Relaxed structures: amorphous Si0.7P0.3O1.84N0.2 on GaN

The learned potential PET-MAD made the insulator by melting and quenching. DFT then relaxed each cell, the stacks only partly.

A periodic stack with two interfaces, and hydrogen caps where the channel is cut (Ga120H18N130O80P12Si28), relaxed in r2SCAN:
388
Lattice="9.5674 5.5237 0 -9.5674 5.5237 0 0 0 47.5985" pbc="T T T"
Ga -0.057 0.061 0.005
Ga -3.156 5.473 0.013
Ga -6.32 5.517 0.057
Ga 3.231 5.532 0.192
Ga 4.815 8.204 0.264
N 6.435 7.267 0.535
N -0.018 7.407 0.482
N 0.136 1.907 0.584
N -4.727 4.547 0.648
N -7.98 4.644 0.569
N -1.581 4.576 0.635
N 1.593 4.608 0.596
N -6.225 7.364 0.603
N -3.157 7.245 0.681
N 4.804 4.63 0.753
N 3.173 7.405 0.754
N -1.502 10.11 0.78
Ga -0.009 7.376 2.524
Ga 0.027 1.852 2.552
Ga -4.771 4.609 2.627
Ga -1.594 4.6 2.58
Ga 1.583 4.593 2.571
Ga 4.795 4.602 2.639
Ga 6.405 7.332 2.568
Ga -6.357 7.376 2.567
Ga -3.187 7.353 2.612
Ga -1.587 10.124 2.648
Ga 1.58 10.13 2.561
Ga 3.176 7.369 2.668
N 0 0 3.237
N -4.784 2.762 3.237
N -1.595 2.762 3.237
N 1.595 2.762 3.237
N 4.784 2.762 3.237
N -6.378 5.524 3.237
N -3.189 5.524 3.237
N 0 5.524 3.237
N 3.189 5.524 3.237
N 6.378 5.524 3.237
N -1.595 8.286 3.237
N 1.595 8.286 3.237
Ga 0 0 5.194
Ga -4.784 2.762 5.194
Ga -1.595 2.762 5.194
Ga 1.595 2.762 5.194
Ga 4.784 2.762 5.194
Ga -6.378 5.524 5.194
Ga -3.189 5.524 5.194
Ga 0 5.524 5.194
Ga 3.189 5.524 5.194
Ga 6.378 5.524 5.194
Ga -1.595 8.286 5.194
Ga 1.595 8.286 5.194
N -3.189 1.841 5.834
N 0 1.841 5.834
N 3.189 1.841 5.834
N -7.973 4.603 5.834
N -4.784 4.603 5.834
N -1.595 4.603 5.834
N 1.595 4.603 5.834
N 4.784 4.603 5.834
N 7.973 4.603 5.834
N -3.189 7.365 5.834
N 0 7.365 5.834
N 3.189 7.365 5.834
Ga -3.189 1.841 7.792
Ga 0 1.841 7.792
Ga 3.189 1.841 7.792
Ga -7.973 4.603 7.792
Ga -4.784 4.603 7.792
Ga -1.595 4.603 7.792
Ga 1.595 4.603 7.792
Ga 4.784 4.603 7.792
Ga 7.973 4.603 7.792
Ga -3.189 7.365 7.792
Ga 0 7.365 7.792
Ga 3.189 7.365 7.792
N 0 0 8.432
N -4.784 2.762 8.432
N -1.595 2.762 8.432
N 1.595 2.762 8.432
N 4.784 2.762 8.432
N -6.378 5.524 8.432
N -3.189 5.524 8.432
N 0 5.524 8.432
N 3.189 5.524 8.432
N 6.378 5.524 8.432
N -1.595 8.286 8.432
N 1.595 8.286 8.432
Ga 0 0 10.389
Ga -4.784 2.762 10.389
Ga -1.595 2.762 10.389
Ga 1.595 2.762 10.389
Ga 4.784 2.762 10.389
Ga -6.378 5.524 10.389
Ga -3.189 5.524 10.389
Ga 0 5.524 10.389
Ga 3.189 5.524 10.389
Ga 6.378 5.524 10.389
Ga -1.595 8.286 10.389
Ga 1.595 8.286 10.389
N -3.189 1.841 11.029
N 0 1.841 11.029
N 3.189 1.841 11.029
N -7.973 4.603 11.029
N -4.784 4.603 11.029
N -1.595 4.603 11.029
N 1.595 4.603 11.029
N 4.784 4.603 11.029
N 7.973 4.603 11.029
N -3.189 7.365 11.029
N 0 7.365 11.029
N 3.189 7.365 11.029
H -3.189 1.841 12.049
H 0 1.841 12.049
H 3.189 1.841 12.049
H -7.973 4.603 12.049
H -1.595 4.603 12.049
H 4.784 4.603 12.049
H -3.189 7.365 12.049
H 0 7.365 12.049
H 3.189 7.365 12.049
H -3.189 1.841 16.009
H 0 1.841 16.009
H 3.189 1.841 16.009
H -7.973 4.603 16.009
H -1.595 4.603 16.009
H 4.784 4.603 16.009
H -3.189 7.365 16.009
H 0 7.365 16.009
H 3.189 7.365 16.009
N -3.189 1.841 17.029
N 0 1.841 17.029
N 3.189 1.841 17.029
N -7.973 4.603 17.029
N -4.784 4.603 17.029
N -1.595 4.603 17.029
N 1.595 4.603 17.029
N 4.784 4.603 17.029
N 7.973 4.603 17.029
N -3.189 7.365 17.029
N 0 7.365 17.029
N 3.189 7.365 17.029
Ga 0 0 17.669
Ga -4.784 2.762 17.669
Ga -1.595 2.762 17.669
Ga 1.595 2.762 17.669
Ga 4.784 2.762 17.669
Ga -6.378 5.524 17.669
Ga -3.189 5.524 17.669
Ga 0 5.524 17.669
Ga 3.189 5.524 17.669
Ga 6.378 5.524 17.669
Ga -1.595 8.286 17.669
Ga 1.595 8.286 17.669
N 0 0 19.626
N -4.784 2.762 19.626
N -1.595 2.762 19.626
N 1.595 2.762 19.626
N 4.784 2.762 19.626
N -6.378 5.524 19.626
N -3.189 5.524 19.626
N 0 5.524 19.626
N 3.189 5.524 19.626
N 6.378 5.524 19.626
N -1.595 8.286 19.626
N 1.595 8.286 19.626
Ga -3.189 1.841 20.266
Ga 0 1.841 20.266
Ga 3.189 1.841 20.266
Ga -7.973 4.603 20.266
Ga -4.784 4.603 20.266
Ga -1.595 4.603 20.266
Ga 1.595 4.603 20.266
Ga 4.784 4.603 20.266
Ga 7.973 4.603 20.266
Ga -3.189 7.365 20.266
Ga 0 7.365 20.266
Ga 3.189 7.365 20.266
N -3.189 1.841 22.223
N 0 1.841 22.223
N 3.189 1.841 22.223
N -7.973 4.603 22.223
N -4.784 4.603 22.223
N -1.595 4.603 22.223
N 1.595 4.603 22.223
N 4.784 4.603 22.223
N 7.973 4.603 22.223
N -3.189 7.365 22.223
N 0 7.365 22.223
N 3.189 7.365 22.223
Ga 0 0 22.863
Ga -4.784 2.762 22.863
Ga -1.595 2.762 22.863
Ga 1.595 2.762 22.863
Ga 4.784 2.762 22.863
Ga -6.378 5.524 22.863
Ga -3.189 5.524 22.863
Ga 0 5.524 22.863
Ga 3.189 5.524 22.863
Ga 6.378 5.524 22.863
Ga -1.595 8.286 22.863
Ga 1.595 8.286 22.863
N 0 0 24.82
N -4.784 2.762 24.82
N -1.595 2.762 24.82
N 1.595 2.762 24.82
N 4.784 2.762 24.82
N -6.378 5.524 24.82
N -3.189 5.524 24.82
N 0 5.524 24.82
N 3.189 5.524 24.82
N 6.378 5.524 24.82
N -1.595 8.286 24.82
N 1.595 8.286 24.82
Ga 0.003 1.846 25.446
Ga -3.197 7.368 25.446
Ga 0.016 7.361 25.406
Ga 1.592 10.127 25.44
Ga 3.174 1.853 25.496
Ga -4.793 4.602 25.483
Ga -1.594 4.62 25.476
Ga 1.584 4.619 25.547
Ga 4.772 4.611 25.5
Ga 7.953 4.6 25.49
Ga 3.19 7.361 25.465
Ga 6.371 7.361 25.455
N 0.07 7.403 27.291
N -0.044 1.85 27.36
N -8.012 4.633 27.364
N -1.655 4.662 27.424
N -3.229 7.393 27.382
N 3.183 7.39 27.393
N 6.33 7.36 27.383
N 3.125 1.898 27.481
N -4.844 4.629 27.465
N 4.721 4.623 27.457
N 7.883 4.578 27.499
N 1.511 4.659 27.536
Ga 1.61 8.312 27.929
Ga -1.656 2.771 27.952
Ga 4.753 2.794 28.027
Ga -3.248 5.567 28.036
Ga 9.497 5.554 27.982
Ga -1.558 8.205 27.97
Ga -4.808 2.776 28.054
Ga -6.452 5.571 28.068
Ga 6.296 5.554 28.134
Ga 1.488 2.794 28.161
Ga -0.124 5.628 28.198
Ga 3.118 5.562 28.218
O -1.145 6.976 29.357
O -1.664 2.835 29.744
O -0.009 10.864 29.793
O 1.021 2.779 29.94
O -6.879 5.598 29.871
O -3.633 5.788 29.898
O -4.609 8.136 29.912
O 4.819 8.056 29.909
O 1.607 8.642 29.89
O 5.935 5.805 29.987
N 3.27 5.922 30.037
O -0.268 5.048 30.223
P 4.635 6.576 30.347
Si -8.189 4.84 30.367
Si -0.358 3.387 30.486
P -3.801 7.101 30.662
Si -1.109 6.459 30.948
O -2.473 7.627 31.187
Si 1.338 8.218 31.492
O 0.095 7.276 31.698
O 1.193 9.789 31.902
O -5.61 4.414 32.012
O -4.557 6.767 32.029
O -0.728 3.167 32.07
O 4.794 6.778 32.092
O 2.735 3.657 32.185
O -1.742 5.566 32.208
O 2.465 7.58 32.496
P -5.563 5.722 32.633
O -6.89 6.589 32.646
Si -1.638 4.163 32.949
P 3.785 7.216 33.146
P 2.62 2.591 33.151
O -3.129 3.766 33.453
O 1.286 2.475 33.95
O 4.231 8.322 34.12
O 3.773 2.626 34.249
O 3.501 6.081 34.165
N -5.119 5.58 34.252
O -0.882 4.187 34.389
Si -4.315 4.039 34.485
O -0.66 0.479 34.652
Si 0.503 3.577 34.837
O 1.484 4.814 34.995
Si -5.018 7.052 35.17
Si 2.458 5.966 35.445
O -3.452 7.353 35.36
O -1.994 9.527 35.508
P 8.719 5.064 35.738
O 1.705 7.381 35.708
O 0.379 9.625 36.045
O -3.962 3.996 36.062
O 0.264 2.796 36.255
Si -2.361 8.117 36.265
N -0.937 7.187 36.561
O -5.745 7.261 36.627
Si 0.541 8.087 36.569
O 3.163 5.454 36.787
O 8.399 5.736 37.128
O 4.373 7.615 37.211
Si -4.072 3.211 37.507
O -3.056 8.538 37.645
O -2.688 2.36 37.75
P 0.539 3.349 37.686
N 0.346 4.864 37.842
Si -0.897 5.96 37.85
O 2.054 2.98 37.916
Si 3.969 6.247 37.944
P 3.265 1.974 38.084
O -2.281 5.189 38.134
Si -1.547 1.349 38.241
O 0.967 8.167 38.161
O 5.245 5.307 38.253
O -0.247 2.332 38.572
Si 5.625 3.806 38.715
O 4.225 2.971 38.81
N -6.65 6.192 38.791
N -4.469 4.113 38.892
O -0.978 6.957 39.171
O 3.148 6.621 39.268
Si -3.147 5.064 39.501
P 0.035 8.105 39.46
Si -5.471 5.388 39.642
O 7.66 6.092 39.59
N -0.584 9.459 39.755
O -4.093 6.332 39.859
O 6.436 3.947 40.093
P 7.797 4.739 40.469
O 0.923 7.387 40.499
Si 2.467 6.883 40.706
O -2.414 4.611 40.888
O -5.833 4.927 41.129
O 2.571 5.44 41.45
O 3.005 8.112 41.579
O 7.805 5.065 41.88
Si -6.915 4.142 42.051
N -8.36 4.88 42.163
Si -2.829 4.386 42.446
O -3.547 2.948 42.558
O 4.822 6.005 42.631
Si 3.371 5.295 42.86
O -3.813 5.57 43.106
O 3.534 3.796 43.442
O -1.528 4.494 43.421
Si -8.459 5.943 43.393
Si 5.621 7.161 43.439
O 2.417 1.438 43.495
O -6.287 4.059 43.649
O -0.134 1.372 43.813
O 2.508 6.268 43.838
O 6.894 6.512 44.131
O -2.334 7.446 44.076
P -3.468 6.563 44.284
Si 3.254 2.48 44.365
O -4.811 7.234 44.722
O 4.665 7.656 44.666
Si -1.333 1.431 44.886
O -8.29 5.034 44.882
P -6.971 4.238 45.013
Si -1.464 4.553 45.044
Si 3.226 7.002 45.079
O -3.001 5.444 45.507
N -1.524 2.976 45.647
O -0.315 5.436 45.718
N 2.305 8.32 45.715
O 2.572 2.842 45.777
O -6.029 5.089 45.872
O 3.614 5.825 46.076
O 8.39 5.911 46.132
O -3.164 9.173 46.487
Ga -1.52 2.742 47.52
Ga 1.786 2.785 47.477
Ga 6.49 5.315 47.489
Ga -0.006 5.523 47.526
Ga 1.635 8.312 47.536
Ga -4.589 8.39 47.587
Ga -1.729 8.369 47.578

A periodic stack with two interfaces, and hydrogen caps where the channel is cut (Ga120H18N130O80P12Si28), relaxed in r2SCAN:
388
Lattice="9.5674 5.5237 0 -9.5674 5.5237 0 0 0 49.3209" pbc="T T T"
Ga -1.586 2.735 0.019
Ga 1.568 2.785 0.146
Ga 4.785 2.761 0.133
Ga -3.189 5.529 0.067
Ga 0.048 5.589 0.133
Ga -6.407 5.558 0.184
N 3.124 7.357 0.436
N 6.305 7.374 0.468
N -1.574 4.606 0.579
N 7.969 4.644 0.576
N -0.008 1.849 0.717
N 3.17 1.903 0.716
N -4.767 4.607 0.692
N 1.578 4.594 0.748
N 4.766 4.63 0.654
N -3.147 7.351 0.685
N -0.048 7.434 0.683
N 1.58 10.123 0.663
Ga 3.174 7.369 2.503
Ga 6.356 7.361 2.526
Ga -0.001 1.837 2.632
Ga 3.188 1.854 2.648
Ga -4.777 4.596 2.616
Ga -1.59 4.604 2.589
Ga 4.782 4.616 2.593
Ga 7.972 4.608 2.554
Ga -3.17 7.363 2.614
Ga -0.007 7.391 2.6
Ga 1.583 10.117 2.595
Ga 1.601 4.603 2.652
N 0 0 3.237
N -4.784 2.762 3.237
N -1.595 2.762 3.237
N 1.595 2.762 3.237
N 4.784 2.762 3.237
N -6.378 5.524 3.237
N -3.189 5.524 3.237
N 0 5.524 3.237
N 3.189 5.524 3.237
N 6.378 5.524 3.237
N -1.595 8.286 3.237
N 1.595 8.286 3.237
Ga 0 0 5.194
Ga -4.784 2.762 5.194
Ga -1.595 2.762 5.194
Ga 1.595 2.762 5.194
Ga 4.784 2.762 5.194
Ga -6.378 5.524 5.194
Ga -3.189 5.524 5.194
Ga 0 5.524 5.194
Ga 3.189 5.524 5.194
Ga 6.378 5.524 5.194
Ga -1.595 8.286 5.194
Ga 1.595 8.286 5.194
N -3.189 1.841 5.835
N 0 1.841 5.835
N 3.189 1.841 5.835
N -7.973 4.603 5.835
N -4.784 4.603 5.835
N -1.595 4.603 5.835
N 1.595 4.603 5.835
N 4.784 4.603 5.835
N 7.973 4.603 5.835
N -3.189 7.365 5.835
N 0 7.365 5.835
N 3.189 7.365 5.835
Ga -3.189 1.841 7.792
Ga 0 1.841 7.792
Ga 3.189 1.841 7.792
Ga -7.973 4.603 7.792
Ga -4.784 4.603 7.792
Ga -1.595 4.603 7.792
Ga 1.595 4.603 7.792
Ga 4.784 4.603 7.792
Ga 7.973 4.603 7.792
Ga -3.189 7.365 7.792
Ga 0 7.365 7.792
Ga 3.189 7.365 7.792
N 0 0 8.432
N -4.784 2.762 8.432
N -1.595 2.762 8.432
N 1.595 2.762 8.432
N 4.784 2.762 8.432
N -6.378 5.524 8.432
N -3.189 5.524 8.432
N 0 5.524 8.432
N 3.189 5.524 8.432
N 6.378 5.524 8.432
N -1.595 8.286 8.432
N 1.595 8.286 8.432
Ga 0 0 10.389
Ga -4.784 2.762 10.389
Ga -1.595 2.762 10.389
Ga 1.595 2.762 10.389
Ga 4.784 2.762 10.389
Ga -6.378 5.524 10.389
Ga -3.189 5.524 10.389
Ga 0 5.524 10.389
Ga 3.189 5.524 10.389
Ga 6.378 5.524 10.389
Ga -1.595 8.286 10.389
Ga 1.595 8.286 10.389
N -3.189 1.841 11.029
N 0 1.841 11.029
N 3.189 1.841 11.029
N -7.973 4.603 11.029
N -4.784 4.603 11.029
N -1.595 4.603 11.029
N 1.595 4.603 11.029
N 4.784 4.603 11.029
N 7.973 4.603 11.029
N -3.189 7.365 11.029
N 0 7.365 11.029
N 3.189 7.365 11.029
H -3.189 1.841 12.049
H 0 1.841 12.049
H 3.189 1.841 12.049
H -7.973 4.603 12.049
H -1.595 4.603 12.049
H 4.784 4.603 12.049
H -3.189 7.365 12.049
H 0 7.365 12.049
H 3.189 7.365 12.049
H -3.189 1.841 16.009
H 0 1.841 16.009
H 3.189 1.841 16.009
H -7.973 4.603 16.009
H -1.595 4.603 16.009
H 4.784 4.603 16.009
H -3.189 7.365 16.009
H 0 7.365 16.009
H 3.189 7.365 16.009
N -3.189 1.841 17.029
N 0 1.841 17.029
N 3.189 1.841 17.029
N -7.973 4.603 17.029
N -4.784 4.603 17.029
N -1.595 4.603 17.029
N 1.595 4.603 17.029
N 4.784 4.603 17.029
N 7.973 4.603 17.029
N -3.189 7.365 17.029
N 0 7.365 17.029
N 3.189 7.365 17.029
Ga 0 0 17.669
Ga -4.784 2.762 17.669
Ga -1.595 2.762 17.669
Ga 1.595 2.762 17.669
Ga 4.784 2.762 17.669
Ga -6.378 5.524 17.669
Ga -3.189 5.524 17.669
Ga 0 5.524 17.669
Ga 3.189 5.524 17.669
Ga 6.378 5.524 17.669
Ga -1.595 8.286 17.669
Ga 1.595 8.286 17.669
N 0 0 19.626
N -4.784 2.762 19.626
N -1.595 2.762 19.626
N 1.595 2.762 19.626
N 4.784 2.762 19.626
N -6.378 5.524 19.626
N -3.189 5.524 19.626
N 0 5.524 19.626
N 3.189 5.524 19.626
N 6.378 5.524 19.626
N -1.595 8.286 19.626
N 1.595 8.286 19.626
Ga -3.189 1.841 20.266
Ga 0 1.841 20.266
Ga 3.189 1.841 20.266
Ga -7.973 4.603 20.266
Ga -4.784 4.603 20.266
Ga -1.595 4.603 20.266
Ga 1.595 4.603 20.266
Ga 4.784 4.603 20.266
Ga 7.973 4.603 20.266
Ga -3.189 7.365 20.266
Ga 0 7.365 20.266
Ga 3.189 7.365 20.266
N -3.189 1.841 22.223
N 0 1.841 22.223
N 3.189 1.841 22.223
N -7.973 4.603 22.223
N -4.784 4.603 22.223
N -1.595 4.603 22.223
N 1.595 4.603 22.223
N 4.784 4.603 22.223
N 7.973 4.603 22.223
N -3.189 7.365 22.223
N 0 7.365 22.223
N 3.189 7.365 22.223
Ga 0 0 22.863
Ga -4.784 2.762 22.863
Ga -1.595 2.762 22.863
Ga 1.595 2.762 22.863
Ga 4.784 2.762 22.863
Ga -6.378 5.524 22.863
Ga -3.189 5.524 22.863
Ga 0 5.524 22.863
Ga 3.189 5.524 22.863
Ga 6.378 5.524 22.863
Ga -1.595 8.286 22.863
Ga 1.595 8.286 22.863
N 0 0 24.82
N -4.784 2.762 24.82
N -1.595 2.762 24.82
N 1.595 2.762 24.82
N 4.784 2.762 24.82
N -6.378 5.524 24.82
N -3.189 5.524 24.82
N 0 5.524 24.82
N 3.189 5.524 24.82
N 6.378 5.524 24.82
N -1.595 8.286 24.82
N 1.595 8.286 24.82
Ga 3.19 1.844 25.413
Ga 4.787 4.607 25.437
Ga -3.199 7.34 25.448
Ga -3.175 1.842 25.485
Ga -0.002 1.842 25.475
Ga -7.974 4.608 25.454
Ga -4.769 4.587 25.477
Ga 1.591 4.608 25.495
Ga 7.979 4.628 25.476
Ga -0.002 7.357 25.464
Ga 3.198 7.366 25.467
Ga -1.588 4.602 25.55
N 4.806 4.603 27.343
N -6.359 7.351 27.308
N -3.112 1.832 27.403
N 0.043 1.833 27.412
N -4.742 4.524 27.405
N -7.948 4.593 27.435
N -3.199 7.288 27.377
N 3.173 7.358 27.424
N 1.59 4.619 27.464
N 8.036 4.658 27.451
N -0.013 7.383 27.455
N -1.542 4.606 27.568
Ga -4.802 8.262 27.912
Ga -1.646 8.299 27.917
Ga 1.599 8.282 27.938
Ga 1.641 2.758 28.012
Ga -6.287 5.511 27.965
Ga 3.213 5.498 28.035
Ga 6.39 5.546 28.078
Ga -9.483 5.57 28.099
Ga -1.544 2.722 28.169
Ga -3.21 5.464 28.176
Ga 0.047 5.561 28.236
Ga 4.838 8.232 28.153
O -6.232 5.723 29.741
O -2.154 8.559 29.662
O 1.861 2.528 29.781
O 4.883 2.826 29.77
O -1.222 2.324 29.911
O 3.41 5.55 29.872
N 4.987 7.707 29.89
O -3.525 5.232 29.951
N 6.002 5.198 29.962
O 0.362 5.996 30.003
O -8.752 5.617 30.1
P 6.106 3.592 30.264
P 4.709 6.27 30.39
Si -7.324 6.656 30.439
O 1.07 8.491 30.53
Si 0.635 6.99 31.229
Si 0.643 9.942 31.234
Si -1.334 2.725 31.465
Si -3.386 4.729 31.457
O -1.849 4.251 31.621
O -0.926 9.929 31.568
O -3.259 8.755 31.755
N 4.532 6.243 32.03
O -7.031 6.761 31.986
O -0.752 7.377 32.054
O -2.425 1.745 32.207
O 0.088 2.696 32.243
O 1.802 6.543 32.289
Si -1.683 8.691 32.275
N -4.334 3.616 32.536
O 2.415 4.064 32.538
O -8.16 4.711 32.602
O -3.764 5.903 32.579
Si 3.061 5.552 32.754
Si 5.634 7.455 32.8
Si 1.224 3.212 33.28
Si -7.378 5.948 33.438
P -4.426 4.895 33.653
O -5.879 5.417 33.848
O -1.979 9.087 33.775
O 1.688 1.883 34.115
O 3.624 5.424 34.293
O 0.557 4.285 34.366
O 5.656 6.98 34.371
O -3.727 4.731 34.923
O -8.032 5.117 35.003
Si 4.966 5.758 35.196
Si -1.821 9.374 35.312
O -0.387 8.25 35.431
N 6.128 4.554 35.722
Si 0.325 4.811 35.864
O 8.719 5.065 35.901
O -0.917 5.917 36.045
P -8.888 5.205 36.215
O 1.654 5.535 36.455
O 4.268 6.17 36.617
P -0.808 7.365 36.612
O -2.349 8.113 36.567
O -0.119 3.579 36.805
O 0.685 1.068 36.856
Si 6.041 3.718 37.21
O 1.163 9.763 37.318
Si 2.86 6.092 37.382
Si 0.644 2.461 37.647
O 2.213 2.885 37.701
N 4.722 3.088 37.899
N -0.18 7.507 37.996
O 2.52 7.539 37.986
Si 1.186 8.406 38.308
O 6.944 4.507 38.381
P 3.382 3.461 38.53
O 3.065 4.997 38.639
O -0.046 2.327 39.086
O -7.643 6.292 39.514
O 6.09 6.588 39.55
P 6.417 5.179 39.696
O 1.35 8.889 39.863
O 3.205 2.918 40.002
O 9.242 5.355 40.23
Si 0.328 1.331 40.319
P -6.792 6.968 40.612
O -1.005 8.411 40.784
Si 0.201 9.464 40.837
N 6.205 4.274 40.896
N -5.632 6.205 41.229
O -1.043 1.891 41.295
O 1.479 1.834 41.479
O -3.032 7.106 41.551
Si -2.412 8.588 41.568
Si -4.298 6.324 42.182
O 0.484 9.775 42.449
P -1.549 1.902 42.703
O -3.647 4.856 42.699
O -3.116 2.147 42.881
O -1.982 9.12 43.082
O -1.22 3.336 43.299
Si -2.875 3.71 43.49
O 8.405 6.136 43.452
O -4.647 7.251 43.489
Si -0.719 10.016 43.539
Si -4.165 7.13 44.985
O -3.016 3.881 45.102
O -0.364 9.687 45.094
O -2.651 6.482 45.151
O 0.069 2.011 45.417
O -3.727 8.696 45.49
O -5.016 5.834 45.579
O 0.236 7.218 45.607
O 3.13 2.806 45.679
O 1.557 4.79 45.733
Si -2.47 5.126 45.996
Si -0.218 8.63 46.347
O -0.945 4.987 46.422
Si 0.442 5.82 46.367
P 2.404 3.732 46.531
P -0.043 1.911 46.858
P -3.246 8.971 46.946
Si -5.1 5.01 46.978
N -1.723 8.454 47.262
O -5.204 3.435 47.362
O 6.198 4.928 47.373
O -3.391 5.228 47.417
O 0.22 0.559 47.533
O -1.288 2.547 47.523
O 1.259 2.908 47.501
O 0.872 8.937 47.499
O 3.18 4.463 47.635
O -4.246 8.092 47.715
O -6.166 5.871 47.765
O 0.88 6.072 47.884
Ga -4.879 2.849 49.129
Ga 1.48 8.316 49.134
Ga 6.341 5.484 49.22
Ga -1.59 8.308 49.237
Ga 0.035 0.024 49.31
Ga 3.115 5.446 49.267
